Relaxed structures from a DFT study of the CsCl-type RuAl(110) / C11b MoSi2(110) junction

They can include metastable forms and reference structures, such as a clean host or a free molecule. Learned potentials proposed many of the starting structures, and made any amorphous part.

The stack (55 Al, 39 Mo, 55 Ru and 78 Si atoms), relaxed in r2SCAN under constraints:
227
Lattice="8.9919 0 0 0.5185 15.5707 0 0 0 33" pbc="T T F"
Al 4.496 0 6.5
Ru 6.972 0.708 6.5
Al 0.456 1.416 6.5
Ru 2.932 2.123 6.5
Al 5.408 2.831 6.5
Ru 7.884 3.539 6.5
Al 1.368 4.247 6.5
Ru 3.843 4.954 6.5
Al 6.319 5.662 6.5
Ru 8.795 6.37 6.5
Al 2.279 7.078 6.5
Ru 4.755 7.785 6.5
Al 7.231 8.493 6.5
Ru 0.715 9.201 6.5
Al 3.191 9.909 6.5
Ru 5.667 10.616 6.5
Al 8.143 11.324 6.5
Ru 1.627 12.032 6.5
Al 4.103 12.74 6.5
Ru 6.579 13.447 6.5
Al 9.055 14.155 6.5
Ru 2.539 14.863 6.5
Ru 0 0 8.603
Al 2.476 0.708 8.603
Ru 4.952 1.416 8.603
Al 7.428 2.123 8.603
Ru 0.912 2.831 8.603
Al 3.388 3.539 8.603
Ru 5.864 4.247 8.603
Al 8.339 4.954 8.603
Ru 1.823 5.662 8.603
Al 4.299 6.37 8.603
Ru 6.775 7.078 8.603
Al 0.259 7.785 8.603
Ru 2.735 8.493 8.603
Al 5.211 9.201 8.603
Ru 7.687 9.909 8.603
Al 1.171 10.616 8.603
Ru 3.647 11.324 8.603
Al 6.123 12.032 8.603
Ru 8.599 12.74 8.603
Al 2.083 13.447 8.603
Ru 4.559 14.155 8.603
Al 7.034 14.863 8.603
Ru 6.967 0.701 10.7
Al 0.45 1.419 10.699
Ru 2.927 2.107 10.702
Al 5.4 2.821 10.688
Ru 7.877 3.536 10.698
Al 1.355 4.222 10.681
Ru 3.832 4.945 10.692
Al 6.314 5.671 10.681
Ru 8.788 6.372 10.703
Al 2.277 7.066 10.678
Ru 4.758 7.788 10.696
Al 7.237 8.512 10.667
Ru 0.722 9.199 10.701
Al 3.192 9.901 10.672
Ru 5.672 10.626 10.702
Al 8.147 11.324 10.7
Ru 1.629 12.039 10.695
Al 4.11 12.772 10.677
Ru 6.587 13.444 10.714
Al 9.058 14.161 10.698
Ru 2.537 14.874 10.706
Al 5.013 15.549 10.685
Ru 3.671 11.354 12.727
Ru 8.988 0.017 12.818
Ru 4.936 1.365 12.786
Al 7.413 2.119 12.793
Ru 0.899 2.817 12.835
Al 3.37 3.498 12.798
Ru 5.842 4.261 12.772
Al 8.32 4.953 12.806
Ru 1.795 5.614 12.769
Al 4.295 6.372 12.784
Ru 6.788 7.136 12.77
Al 0.275 7.804 12.817
Ru 2.747 8.467 12.786
Al 5.219 9.215 12.802
Ru 7.703 9.897 12.813
Al 1.181 10.62 12.789
Al 6.142 12.031 12.839
Ru 8.609 12.748 12.822
Al 2.092 13.474 12.801
Ru 4.576 14.156 12.849
Al 7.037 14.841 12.832
Al 2.468 0.704 12.852
Al 3.237 9.948 14.612
Al 5.378 2.784 14.667
Al 6.317 5.783 14.672
Al 2.256 6.964 14.694
Al 8.148 11.313 14.763
Al 4.137 12.687 14.811
Al 9.087 14.17 14.789
Al 4.474 0.016 14.916
Al 0.456 1.371 14.902
Al 1.339 4.222 14.876
Al 7.248 8.526 14.885
Ru 6.948 0.683 15.043
Ru 7.8 3.558 15.031
Ru 3.86 4.937 15.003
Ru 8.777 6.424 15.04
Ru 1.665 12.067 15.007
Ru 2.946 2.114 15.141
Ru 5.649 10.586 15.05
Ru 2.586 14.809 15.11
Ru 4.708 7.793 15.184
Ru 0.859 9.267 15.163
Ru 6.54 13.438 15.296
Si 6.037 4.358 16.69
Si 8.534 4.899 16.811
Si 2.601 8.251 16.801
Si 2.288 0.704 16.946
Si 7.542 1.943 16.915
Si 3.138 3.674 16.949
Si 4.298 6.206 16.904
Si 9.041 7.908 16.891
Si 8.186 12.877 16.938
Si 2.572 13.268 16.877
Si 5.464 9.132 17.034
Si 0.927 10.99 17.001
Si 5.593 11.932 17.045
Si 6.791 15.172 17.01
Mo 3.295 10.544 17.11
Mo 7.682 10.244 17.215
Mo 5.152 2.237 17.285
Mo 0.791 2.743 17.281
Mo 1.854 5.87 17.254
Mo 6.775 6.775 17.32
Mo 9.455 15.131 17.316
Si 6.381 3.279 19.244
Si 2.108 13.737 19.231
Si 8.557 1.929 19.297
Mo 4.148 4.656 19.301
Si 8.724 7.213 19.315
Si 8.809 9.722 19.343
Si 4.31 9.792 19.306
Si 2.09 11.089 19.291
Si 6.578 11.067 19.324
Mo 4.35 12.403 19.319
Mo 6.267 0.548 19.382
Mo 1.764 0.685 19.433
Si 4.007 1.835 19.382
Si 1.899 3.359 19.36
Mo 8.654 4.681 19.365
Si 4.306 7.236 19.45
Mo 2.062 8.444 19.385
Mo 8.836 12.373 19.358
Si 6.602 13.627 19.389
Si 4.447 14.917 19.39
Mo 6.491 8.525 19.483
Si 6.436 5.839 19.554
Si 1.99 5.927 19.628
Si 8.918 14.893 19.635
Si 2.845 0.037 21.642
Si 0.659 1.342 21.628
Si 5.163 1.328 21.602
Mo 2.96 2.65 21.623
Mo 7.443 2.636 21.605
Si 0.736 3.941 21.606
Si 5.233 3.916 21.586
Si 7.61 7.846 21.645
Si 3.107 7.853 21.638
Si 0.927 9.134 21.617
Si 5.411 9.144 21.648
Mo 3.196 10.435 21.628
Mo 7.703 10.429 21.647
Si 0.98 11.719 21.622
Si 5.466 11.732 21.599
Si 3.29 13.018 21.608
Si 7.783 12.995 21.63
Si 7.322 0.042 21.697
Si 3.075 5.219 21.684
Si 7.56 5.228 21.662
Mo 0.822 6.531 21.685
Mo 5.317 6.517 21.679
Mo 1.087 14.308 21.691
Mo 5.575 14.309 21.67
Mo 1.754 0.691 23.912
Mo 6.25 0.691 23.912
Si 4.032 1.993 23.912
Si 8.528 1.993 23.912
Si 1.853 3.282 23.912
Si 6.349 3.282 23.912
Mo 4.131 4.584 23.912
Mo 8.627 4.584 23.912
Si 1.914 5.886 23.912
Si 6.41 5.886 23.912
Si 4.23 7.174 23.912
Si 8.726 7.174 23.912
Mo 2.013 8.476 23.912
Mo 6.509 8.476 23.912
Si 4.291 9.779 23.912
Si 8.787 9.779 23.912
Si 2.112 11.067 23.912
Si 6.608 11.067 23.912
Mo 4.39 12.369 23.912
Mo 8.886 12.369 23.912
Si 2.173 13.671 23.912
Si 6.669 13.671 23.912
Si 4.489 14.96 23.912
Si 8.985 14.96 23.912
Si 2.843 0.047 26.182
Si 7.339 0.047 26.182
Si 0.664 1.335 26.182
Si 5.16 1.335 26.182
Mo 2.942 2.637 26.182
Mo 7.438 2.637 26.182
Si 0.725 3.939 26.182
Si 5.221 3.939 26.182
Si 3.041 5.228 26.182
Si 7.537 5.228 26.182
Mo 0.824 6.53 26.182
Mo 5.32 6.53 26.182
Si 3.103 7.832 26.182
Si 7.599 7.832 26.182
Si 0.923 9.121 26.182
Si 5.419 9.121 26.182
Mo 3.202 10.423 26.182
Mo 7.698 10.423 26.182
Si 0.984 11.725 26.182
Si 5.48 11.725 26.182
Si 3.301 13.013 26.182
Si 7.797 13.013 26.182
Mo 1.083 14.315 26.182
Mo 5.579 14.315 26.182

The stack (54 Al, 40 Mo, 54 Ru and 80 Si atoms), relaxed in r2SCAN under constraints:
228
Lattice="8.9919 0 0 0.5185 15.5707 0 0 0 33" pbc="T T F"
Al 4.496 0 6.5
Ru 6.972 0.708 6.5
Al 0.456 1.416 6.5
Ru 2.932 2.123 6.5
Al 5.408 2.831 6.5
Ru 7.884 3.539 6.5
Al 1.368 4.247 6.5
Ru 3.843 4.954 6.5
Al 6.319 5.662 6.5
Ru 8.795 6.37 6.5
Al 2.279 7.078 6.5
Ru 4.755 7.785 6.5
Al 7.231 8.493 6.5
Ru 0.715 9.201 6.5
Al 3.191 9.909 6.5
Ru 5.667 10.616 6.5
Al 8.143 11.324 6.5
Ru 1.627 12.032 6.5
Al 4.103 12.74 6.5
Ru 6.579 13.447 6.5
Al 9.055 14.155 6.5
Ru 2.539 14.863 6.5
Ru 0 0 8.603
Al 2.476 0.708 8.603
Ru 4.952 1.416 8.603
Al 7.428 2.123 8.603
Ru 0.912 2.831 8.603
Al 3.388 3.539 8.603
Ru 5.864 4.247 8.603
Al 8.339 4.954 8.603
Ru 1.823 5.662 8.603
Al 4.299 6.37 8.603
Ru 6.775 7.078 8.603
Al 0.259 7.785 8.603
Ru 2.735 8.493 8.603
Al 5.211 9.201 8.603
Ru 7.687 9.909 8.603
Al 1.171 10.616 8.603
Ru 3.647 11.324 8.603
Al 6.123 12.032 8.603
Ru 8.599 12.74 8.603
Al 2.083 13.447 8.603
Ru 4.559 14.155 8.603
Al 7.034 14.863 8.603
Al 4.112 12.738 10.628
Ru 6.942 0.69 10.71
Al 0.421 1.425 10.675
Ru 2.897 2.134 10.686
Al 5.379 2.809 10.686
Ru 7.852 3.542 10.702
Al 1.342 4.228 10.683
Ru 3.837 4.954 10.681
Al 6.329 5.684 10.677
Ru 8.811 6.361 10.703
Al 2.297 7.087 10.692
Ru 4.779 7.784 10.702
Al 7.262 8.485 10.693
Ru 0.75 9.211 10.7
Al 3.222 9.922 10.663
Ru 5.703 10.604 10.738
Al 8.165 11.341 10.714
Ru 1.631 12.042 10.698
Ru 6.591 13.444 10.706
Al 9.046 14.144 10.697
Ru 2.515 14.873 10.741
Al 4.987 15.56 10.653
Ru 5.832 4.273 12.748
Ru 8.882 0.014 12.821
Al 2.355 0.757 12.789
Ru 4.81 1.344 12.768
Al 7.289 2.099 12.799
Ru 0.811 2.805 12.811
Al 3.326 3.54 12.776
Al 8.327 4.942 12.844
Ru 1.832 5.619 12.767
Al 4.33 6.362 12.795
Ru 6.836 7.073 12.819
Al 0.361 7.772 12.786
Ru 2.846 8.553 12.77
Al 5.317 9.181 12.834
Ru 7.804 9.877 12.834
Al 1.25 10.673 12.816
Ru 3.698 11.387 12.753
Al 6.22 11.975 12.807
Al 2.054 13.51 12.825
Ru 4.561 14.084 12.763
Ru 8.635 12.807 12.886
Al 6.98 14.826 12.873
Al 5.241 2.837 14.59
Al 2.427 7.068 14.612
Al 0.277 1.427 14.845
Al 1.242 4.223 14.804
Al 6.395 5.63 14.799
Al 7.366 8.4 14.834
Al 3.412 10.011 14.754
Al 8.322 11.27 14.815
Al 4.158 12.722 14.824
Al 4.633 15.489 14.753
Ru 7.655 3.406 15.009
Ru 0.959 9.211 14.99
Ru 1.705 12.189 15.032
Ru 2.792 2.197 15.054
Ru 3.834 4.928 15.085
Ru 9.012 6.437 15.051
Ru 4.852 7.746 15.069
Ru 6.668 13.24 15.065
Ru 9.241 14.4 15.138
Ru 6.479 0.629 15.155
Si 2.713 4.083 17.021
Si 0.437 8.025 17.023
Si 0.311 0.253 17.124
Si 4.918 0.259 17.139
Si 7.263 1.694 17.085
Mo 4.984 2.862 17.129
Si 4.978 5.585 17.063
Mo 5.14 10.634 17.134
Si 2.922 11.883 17.071
Si 7.431 11.996 17.106
Si 0.725 13.141 17.145
Si 5.309 13.319 17.11
Mo 3.062 14.569 17.054
Si 2.621 1.505 17.24
Mo 0.494 2.872 17.229
Si 7.234 4.268 17.172
Si 0.458 5.416 17.156
Mo 2.723 6.811 17.166
Mo 7.179 6.816 17.228
Si 2.79 9.336 17.167
Si 5.047 8.118 17.322
Si 7.367 9.437 17.277
Mo 0.623 10.661 17.26
Mo 7.572 14.523 17.27
Si 3.828 3.525 19.34
Si 4.128 13.912 19.349
Mo 3.748 0.932 19.406
Mo 8.247 0.942 19.429
Si 1.524 2.23 19.429
Si 6.026 2.237 19.369
Si 8.32 3.527 19.408
Mo 1.602 4.825 19.404
Mo 6.075 4.83 19.404
Si 3.847 6.123 19.366
Si 8.357 6.129 19.405
Si 1.648 7.412 19.381
Mo 3.925 8.717 19.447
Si 1.719 10.015 19.426
Si 6.21 10.032 19.422
Si 4.063 11.308 19.357
Si 8.543 11.315 19.423
Mo 1.867 12.613 19.405
Mo 6.333 12.611 19.42
Si 8.649 13.911 19.429
Si 1.975 15.187 19.357
Si 6.476 15.216 19.421
Si 6.162 7.419 19.463
Mo 8.428 8.705 19.45
Si 0.32 0.287 21.669
Si 4.811 0.287 21.678
Si 2.634 1.577 21.666
Si 7.122 1.579 21.669
Mo 0.411 2.88 21.687
Mo 4.904 2.877 21.681
Si 2.691 4.18 21.661
Si 7.176 4.179 21.663
Si 0.504 5.468 21.661
Si 4.986 5.466 21.667
Mo 2.774 6.77 21.689
Mo 7.269 6.766 21.696
Si 0.559 8.069 21.683
Si 5.044 8.07 21.686
Si 2.862 9.365 21.69
Si 7.362 9.364 21.681
Mo 0.656 10.667 21.695
Mo 5.148 10.665 21.692
Si 2.944 11.967 21.663
Si 7.432 11.968 21.678
Si 0.767 13.256 21.67
Si 5.251 13.258 21.661
Mo 3.047 14.558 21.68
Mo 7.541 14.556 21.693
Mo 3.709 0.931 23.946
Mo 8.205 0.931 23.946
Si 1.491 2.233 23.946
Si 5.987 2.233 23.946
Si 3.808 3.522 23.946
Si 8.304 3.522 23.946
Mo 1.591 4.824 23.946
Mo 6.086 4.824 23.946
Si 3.869 6.126 23.946
Si 8.365 6.126 23.946
Si 1.69 7.414 23.946
Si 6.186 7.414 23.946
Mo 3.968 8.716 23.946
Mo 8.464 8.716 23.946
Si 1.751 10.018 23.946
Si 6.247 10.018 23.946
Si 4.067 11.307 23.946
Si 8.563 11.307 23.946
Mo 1.85 12.609 23.946
Mo 6.346 12.609 23.946
Si 4.128 13.911 23.946
Si 8.624 13.911 23.946
Si 1.949 15.2 23.946
Si 6.445 15.2 23.946
Si 0.303 0.287 26.216
Si 4.799 0.287 26.216
Si 2.619 1.575 26.216
Si 7.115 1.575 26.216
Mo 0.402 2.877 26.216
Mo 4.898 2.877 26.216
Si 2.68 4.179 26.216
Si 7.176 4.179 26.216
Si 0.501 5.468 26.216
Si 4.997 5.468 26.216
Mo 2.779 6.77 26.216
Mo 7.275 6.77 26.216
Si 0.562 8.072 26.216
Si 5.058 8.072 26.216
Si 2.878 9.361 26.216
Si 7.374 9.361 26.216
Mo 0.661 10.663 26.216
Mo 5.157 10.663 26.216
Si 2.939 11.965 26.216
Si 7.435 11.965 26.216
Si 0.76 13.253 26.216
Si 5.256 13.253 26.216
Mo 3.039 14.555 26.216
Mo 7.534 14.555 26.216

One of the parted halves (55 Al and 55 Ru atoms), relaxed in r2SCAN with the first 44 atoms held:
110
Lattice="8.9919 0 0 0.5185 15.5707 0 0 0 33" pbc="T T F"
Al 4.496 0 6.5
Ru 6.972 0.708 6.5
Al 0.456 1.416 6.5
Ru 2.932 2.123 6.5
Al 5.408 2.831 6.5
Ru 7.884 3.539 6.5
Al 1.368 4.247 6.5
Ru 3.843 4.954 6.5
Al 6.319 5.662 6.5
Ru 8.795 6.37 6.5
Al 2.279 7.078 6.5
Ru 4.755 7.785 6.5
Al 7.231 8.493 6.5
Ru 0.715 9.201 6.5
Al 3.191 9.909 6.5
Ru 5.667 10.616 6.5
Al 8.143 11.324 6.5
Ru 1.627 12.032 6.5
Al 4.103 12.74 6.5
Ru 6.579 13.447 6.5
Al 9.055 14.155 6.5
Ru 2.539 14.863 6.5
Ru 0 0 8.603
Al 2.476 0.708 8.603
Ru 4.952 1.416 8.603
Al 7.428 2.123 8.603
Ru 0.912 2.831 8.603
Al 3.388 3.539 8.603
Ru 5.864 4.247 8.603
Al 8.339 4.954 8.603
Ru 1.823 5.662 8.603
Al 4.299 6.37 8.603
Ru 6.775 7.078 8.603
Al 0.259 7.785 8.603
Ru 2.735 8.493 8.603
Al 5.211 9.201 8.603
Ru 7.687 9.909 8.603
Al 1.171 10.616 8.603
Ru 3.647 11.324 8.603
Al 6.123 12.032 8.603
Ru 8.599 12.74 8.603
Al 2.083 13.447 8.603
Ru 4.559 14.155 8.603
Al 7.034 14.863 8.603
Al 4.499 -0.001 10.69
Ru 6.975 0.707 10.697
Al 0.459 1.415 10.69
Ru 2.935 2.122 10.696
Al 5.412 2.83 10.69
Ru 7.887 3.538 10.697
Al 1.371 4.246 10.69
Ru 3.847 4.954 10.697
Al 6.323 5.661 10.691
Ru 8.798 6.369 10.697
Al 2.283 7.077 10.691
Ru 4.759 7.785 10.697
Al 7.234 8.493 10.69
Ru 0.718 9.2 10.697
Al 3.194 9.908 10.691
Ru 5.67 10.616 10.697
Al 8.146 11.323 10.69
Ru 1.63 12.031 10.697
Al 4.106 12.738 10.69
Ru 6.581 13.447 10.697
Al 9.058 14.154 10.69
Ru 2.542 14.862 10.697
Ru 0.004 -0.001 12.779
Al 2.48 0.707 12.796
Ru 4.955 1.414 12.778
Al 7.431 2.122 12.798
Ru 0.916 2.83 12.778
Al 3.391 3.538 12.796
Ru 5.868 4.245 12.778
Al 8.343 4.954 12.797
Ru 1.827 5.661 12.778
Al 4.304 6.369 12.797
Ru 6.779 7.077 12.778
Al 0.264 7.785 12.797
Ru 2.739 8.492 12.778
Al 5.215 9.201 12.798
Ru 7.691 9.908 12.779
Al 1.175 10.616 12.797
Ru 3.651 11.324 12.778
Al 6.127 12.031 12.796
Ru 8.602 12.739 12.778
Al 2.087 13.447 12.796
Ru 4.563 14.154 12.778
Al 7.038 14.862 12.796
Ru 6.976 0.705 14.879
Al 0.459 1.416 14.861
Ru 2.936 2.122 14.878
Al 5.413 2.829 14.861
Ru 7.888 3.539 14.879
Al 1.371 4.246 14.86
Ru 3.849 4.952 14.878
Al 6.324 5.661 14.86
Ru 8.8 6.371 14.879
Al 2.285 7.075 14.86
Ru 4.759 7.785 14.878
Al 7.234 8.494 14.861
Ru 0.72 9.198 14.88
Al 3.196 9.909 14.862
Ru 5.672 10.618 14.88
Al 8.15 11.322 14.861
Ru 1.633 12.033 14.878
Al 4.107 12.741 14.86
Ru 6.584 13.445 14.878
Al 9.059 14.154 14.86
Ru 2.543 14.864 14.878
Al 5.02 15.569 14.86

One of the parted halves (55 Al and 55 Ru atoms, net moment 11.5 μB), relaxed in r2SCAN with the first 44 atoms held:
110
Lattice="8.9919 0 0 0.5185 15.5707 0 0 0 33" pbc="T T F"
Al 4.496 0 6.5
Ru 6.972 0.708 6.5
Al 0.456 1.416 6.5
Ru 2.932 2.123 6.5
Al 5.408 2.831 6.5
Ru 7.884 3.539 6.5
Al 1.368 4.247 6.5
Ru 3.843 4.954 6.5
Al 6.319 5.662 6.5
Ru 8.795 6.37 6.5
Al 2.279 7.078 6.5
Ru 4.755 7.785 6.5
Al 7.231 8.493 6.5
Ru 0.715 9.201 6.5
Al 3.191 9.909 6.5
Ru 5.667 10.616 6.5
Al 8.143 11.324 6.5
Ru 1.627 12.032 6.5
Al 4.103 12.74 6.5
Ru 6.579 13.447 6.5
Al 9.055 14.155 6.5
Ru 2.539 14.863 6.5
Ru 0 0 8.603
Al 2.476 0.708 8.603
Ru 4.952 1.416 8.603
Al 7.428 2.123 8.603
Ru 0.912 2.831 8.603
Al 3.388 3.539 8.603
Ru 5.864 4.247 8.603
Al 8.339 4.954 8.603
Ru 1.823 5.662 8.603
Al 4.299 6.37 8.603
Ru 6.775 7.078 8.603
Al 0.259 7.785 8.603
Ru 2.735 8.493 8.603
Al 5.211 9.201 8.603
Ru 7.687 9.909 8.603
Al 1.171 10.616 8.603
Ru 3.647 11.324 8.603
Al 6.123 12.032 8.603
Ru 8.599 12.74 8.603
Al 2.083 13.447 8.603
Ru 4.559 14.155 8.603
Al 7.034 14.863 8.603
Al 4.495 0 10.693
Ru 6.97 0.708 10.696
Al 0.455 1.416 10.693
Ru 2.931 2.124 10.696
Al 5.407 2.831 10.694
Ru 7.882 3.539 10.696
Al 1.367 4.247 10.693
Ru 3.843 4.955 10.696
Al 6.319 5.662 10.694
Ru 8.794 6.37 10.696
Al 2.279 7.078 10.694
Ru 4.754 7.785 10.696
Al 7.23 8.493 10.693
Ru 0.714 9.201 10.696
Al 3.19 9.909 10.694
Ru 5.666 10.617 10.696
Al 8.142 11.324 10.693
Ru 1.626 12.032 10.696
Al 4.102 12.74 10.693
Ru 6.577 13.448 10.696
Al 9.053 14.156 10.693
Ru 2.538 14.863 10.696
Ru 8.99 0.001 12.786
Al 2.473 0.708 12.79
Ru 4.949 1.416 12.786
Al 7.425 2.124 12.792
Ru 0.91 2.832 12.786
Al 3.385 3.539 12.791
Ru 5.861 4.247 12.785
Al 8.337 4.955 12.791
Ru 1.821 5.663 12.785
Al 4.297 6.37 12.792
Ru 6.773 7.078 12.785
Al 9.249 7.786 12.791
Ru 2.733 8.494 12.785
Al 5.209 9.202 12.792
Ru 7.685 9.909 12.785
Al 1.169 10.618 12.791
Ru 3.645 11.325 12.785
Al 6.12 12.032 12.79
Ru 8.596 12.74 12.785
Al 2.08 13.448 12.791
Ru 4.557 14.156 12.785
Al 7.032 14.864 12.791
Al 4.493 0 14.866
Ru 6.967 0.708 14.882
Al 0.45 1.418 14.866
Ru 2.927 2.124 14.881
Al 5.404 2.832 14.866
Ru 7.879 3.541 14.881
Al 1.362 4.248 14.866
Ru 3.839 4.954 14.881
Al 6.315 5.663 14.866
Ru 8.792 6.373 14.881
Al 2.276 7.078 14.865
Ru 4.752 7.786 14.881
Al 7.226 8.496 14.866
Ru 0.711 9.201 14.881
Al 3.187 9.91 14.867
Ru 5.663 10.62 14.882
Al 8.14 11.324 14.866
Ru 1.623 12.034 14.882
Al 4.098 12.742 14.866
Ru 6.574 13.447 14.881
Al 9.049 14.156 14.866
Ru 2.534 14.866 14.881

One of the parted halves (40 Mo and 80 Si atoms), relaxed in r2SCAN with the first 48 atoms held:
120
Lattice="8.9919 0 0 0.5185 15.5707 0 0 0 33" pbc="T T F"
Si 4.136 1.173 24.025
Si 8.632 1.173 24.025
Mo 1.918 2.475 24.025
Mo 6.414 2.475 24.025
Si 4.197 3.777 24.025
Si 8.693 3.777 24.025
Si 2.017 5.066 24.025
Si 6.513 5.066 24.025
Mo 4.296 6.368 24.025
Mo 8.792 6.368 24.025
Si 2.079 7.67 24.025
Si 6.575 7.67 24.025
Si 4.395 8.959 24.025
Si 8.891 8.959 24.025
Mo 2.178 10.261 24.025
Mo 6.674 10.261 24.025
Si 4.456 11.563 24.025
Si 8.952 11.563 24.025
Si 2.277 12.851 24.025
Si 6.773 12.851 24.025
Mo 4.555 14.153 24.025
Mo 9.051 14.153 24.025
Si 2.338 15.455 24.025
Si 6.834 15.455 24.025
Mo 0.73 0.529 26.295
Mo 5.226 0.529 26.295
Si 3.008 1.831 26.295
Si 7.504 1.831 26.295
Si 0.829 3.12 26.295
Si 5.325 3.12 26.295
Mo 3.107 4.422 26.295
Mo 7.603 4.422 26.295
Si 0.89 5.724 26.295
Si 5.386 5.724 26.295
Si 3.206 7.012 26.295
Si 7.702 7.012 26.295
Mo 0.989 8.314 26.295
Mo 5.485 8.314 26.295
Si 3.267 9.616 26.295
Si 7.763 9.616 26.295
Si 1.088 10.905 26.295
Si 5.584 10.905 26.295
Mo 3.366 12.207 26.295
Mo 7.862 12.207 26.295
Si 1.149 13.509 26.295
Si 5.645 13.509 26.295
Si 3.466 14.798 26.295
Si 7.961 14.798 26.295
Si 2.978 1.833 17.219
Si 7.473 1.834 17.217
Si 0.859 3.112 17.218
Si 5.354 3.112 17.219
Si 0.86 5.726 17.218
Si 5.357 5.726 17.22
Si 3.234 7.003 17.219
Si 7.731 7.004 17.219
Si 3.237 9.62 17.219
Si 7.733 9.62 17.219
Si 1.115 10.897 17.219
Si 5.611 10.897 17.218
Si 1.118 13.513 17.218
Si 5.614 13.513 17.218
Si 3.494 14.79 17.219
Si 7.991 14.791 17.217
Mo 0.729 0.527 17.303
Mo 5.224 0.527 17.302
Mo 3.108 4.418 17.302
Mo 7.603 4.418 17.303
Mo 0.988 8.312 17.303
Mo 5.483 8.31 17.302
Mo 3.364 12.205 17.303
Mo 7.859 12.205 17.303
Si 4.139 1.17 19.465
Si 8.634 1.17 19.465
Mo 1.918 2.474 19.511
Mo 6.414 2.474 19.51
Si 4.194 3.777 19.465
Si 8.689 3.777 19.465
Si 2.021 5.062 19.465
Si 6.517 5.062 19.465
Mo 4.296 6.366 19.511
Mo 8.792 6.366 19.51
Si 2.075 7.67 19.466
Si 6.571 7.669 19.465
Si 4.398 8.955 19.465
Si 8.894 8.955 19.465
Mo 2.177 10.259 19.51
Mo 6.672 10.258 19.51
Si 4.452 11.563 19.465
Si 8.948 11.563 19.465
Si 2.279 12.848 19.466
Si 6.775 12.848 19.466
Mo 4.554 14.152 19.51
Mo 9.05 14.152 19.51
Si 2.334 15.455 19.465
Si 6.83 15.456 19.465
Mo 0.729 0.528 21.766
Mo 5.226 0.529 21.766
Si 3.014 1.828 21.752
Si 7.51 1.828 21.752
Si 0.823 3.122 21.752
Si 5.319 3.122 21.752
Mo 3.107 4.421 21.766
Mo 7.603 4.421 21.766
Si 0.896 5.72 21.752
Si 5.392 5.72 21.752
Si 3.2 7.014 21.752
Si 7.696 7.014 21.752
Mo 0.989 8.314 21.766
Mo 5.485 8.313 21.766
Si 3.273 9.613 21.752
Si 7.769 9.613 21.751
Si 1.082 10.907 21.752
Si 5.577 10.907 21.752
Mo 3.366 12.207 21.766
Mo 7.862 12.206 21.766
Si 1.155 13.506 21.752
Si 5.65 13.506 21.752
Si 3.459 14.8 21.752
Si 7.955 14.8 21.752
